Relaxed point defects in Ag2CdSiTeS3 (Cm)

Each is one defect in a periodic cell, named by the atoms that it adds and removes. Nearby atoms may have rearranged, and its site needn't be the most stable one. Unless it was free, the lattice is the bulk crystal's, which may come from another functional.

Si in place of one S atom (Ag12Cd6S17Si7Te6, charge -2), loosely relaxed in r2SCAN:
48
Lattice="8.126 -3.9693 -5.8899 -8.3459 3.9693 -5.9562 8.236 7.9386 0.0332" pbc="T T T"
Si 1.901 2.376 -10.753
S 5.917 6.215 -10.3
Cd 1.81 0.29 -9.336
Si 1.648 3.959 -9.157
Cd 5.872 3.945 -8.976
Si 5.823 7.94 -9.013
S 4.091 -0.004 -7.88
S 8.225 3.883 -7.81
S -0.055 4.019 -7.806
S 4.119 7.987 -7.738
Te -4.596 4.06 -7.532
Te 7.809 7.891 -7.471
Te 7.741 -0.184 -7.405
Te 11.922 3.858 -7.429
Te 3.576 4.03 -7.417
Te -0.521 8.007 -7.443
Ag 4.09 -1.704 -6.035
Ag 4.109 1.679 -5.98
Ag 8.278 2.131 -5.957
Ag -0.071 2.266 -5.97
Ag 8.318 5.592 -5.949
Ag 0.081 5.685 -5.948
Ag 4.121 6.278 -5.855
Ag 4.001 9.748 -5.881
Ag -4.01 6.447 -5.798
Ag -0.064 10.348 -5.844
Ag 8.223 -2.511 -5.736
Ag 12.206 1.474 -5.739
S 1.963 1.712 -4.504
S 6.125 2.23 -4.484
S -2.178 2.276 -4.492
S 6.181 5.679 -4.51
S 6.005 -2.286 -4.416
S -2.002 5.702 -4.441
S 2.007 6.147 -4.395
S 10.26 6.218 -4.437
S 1.935 9.611 -4.392
S 10.141 1.899 -4.288
Si 1.836 0.006 -3.209
Si -2.269 3.989 -3.169
Si 5.986 3.966 -3.231
Si 1.84 7.89 -3.153
Cd 6.045 7.948 -3.186
Cd 6.067 -0.021 -3.106
Cd 1.936 3.886 -3.04
Cd 10.181 4.069 -2.982
S 0.079 -0.042 -2.011
S 4.279 3.951 -1.988

Si in place of one S atom (Ag12Cd6S17Si7Te6), loosely relaxed in r2SCAN:
48
Lattice="8.126 -3.9693 -5.8899 -8.3459 3.9693 -5.9562 8.236 7.9386 0.0332" pbc="T T T"
S 1.679 2.278 -10.648
S 5.936 6.202 -10.337
Si 1.72 3.859 -9.25
Cd 6.146 3.94 -9.156
Cd 1.814 0.068 -9.1
Si 5.791 7.889 -9.013
S 0.09 3.911 -7.881
Si 3.951 0.548 -7.83
S 8.326 3.961 -7.808
Te 3.778 3.376 -7.688
S 4.078 7.728 -7.726
Te 7.73 0.05 -7.456
Te -4.585 3.961 -7.476
Te 11.961 4.183 -7.444
Te 7.742 7.913 -7.45
Te -0.423 7.999 -7.407
Ag 3.809 -1.281 -6.162
Ag 12.311 1.837 -5.956
Ag 0.247 5.633 -6.046
Ag 4.146 5.934 -5.977
Ag 4.084 9.569 -5.958
Ag 7.832 -2.302 -5.911
Ag -0.06 2.262 -5.901
Ag 8.266 2.296 -5.865
Ag 8.224 5.629 -5.868
Ag -4.13 6.238 -5.883
Ag -0.074 10.328 -5.859
Ag 4.206 1.359 -5.494
S -1.956 5.767 -4.687
S -2.196 2.375 -4.484
S 1.965 9.658 -4.502
S 5.84 -2.314 -4.381
S 10.286 1.725 -4.372
S 1.924 1.769 -4.366
S 6.106 5.689 -4.409
S 2.091 6.185 -4.392
S 10.197 6.219 -4.362
S 6.212 2.274 -4.313
Si -2.27 4.181 -3.268
Si 1.903 7.973 -3.202
Cd 6.1 8.029 -3.185
Cd 6.102 -0.07 -3.076
Si 1.821 0.017 -3.132
Si 6.008 4.007 -3.073
Cd 1.972 3.985 -2.979
Cd 10.197 3.981 -3.031
S 0.076 0.006 -1.917
S 4.274 4.003 -1.835

Si in place of one S atom (Ag12Cd6S17Si7Te6, charge -1, atomic moments summing to 0.5 μB), loosely relaxed in r2SCAN:
48
Lattice="8.126 -3.9693 -5.8899 -8.3459 3.9693 -5.9562 8.236 7.9386 0.0332" pbc="T T T"
S 1.798 2.308 -10.487
S 5.882 6.181 -10.315
Si 1.726 3.972 -9.165
Cd 1.887 0.001 -9.052
Cd 5.963 3.897 -9.053
Si 5.809 7.895 -9.019
S -0.008 3.984 -7.924
Si 4.025 0.009 -7.781
S 8.248 3.961 -7.846
S 4.097 7.929 -7.751
Te 7.805 0.015 -7.458
Te 3.638 3.81 -7.498
Te -4.595 3.976 -7.492
Te 11.887 4.13 -7.464
Te 7.761 7.903 -7.466
Te -0.463 7.961 -7.428
Ag 12.273 1.828 -5.977
Ag 0.057 2.31 -6.021
Ag 0.093 5.595 -5.97
Ag 4.104 6.101 -5.993
Ag 8.093 -2.294 -5.904
Ag 8.209 2.305 -5.897
Ag 8.194 5.618 -5.89
Ag -4.111 6.243 -5.873
Ag -0.159 10.29 -5.873
Ag 4.091 -1.43 -5.824
Ag 4.134 1.423 -5.808
Ag 4.116 9.657 -5.832
S -2.038 2.268 -4.555
S -2.035 5.687 -4.556
S 1.9 9.604 -4.554
S 6.037 -2.311 -4.394
S 1.961 1.731 -4.407
S 10.227 1.779 -4.409
S 6.103 2.313 -4.414
S 6.084 5.721 -4.415
S 2.038 6.177 -4.435
S 10.166 6.197 -4.367
Cd 6.024 0.004 -3.169
Si -2.264 3.98 -3.22
Si 1.84 7.941 -3.224
Cd 6.062 8.012 -3.159
Si 1.809 0 -3.15
Cd 2.002 3.963 -3.053
Si 5.984 4.011 -3.119
Cd 10.189 3.975 -3.017
S 0.073 -0.005 -1.917
S 4.271 3.98 -1.853
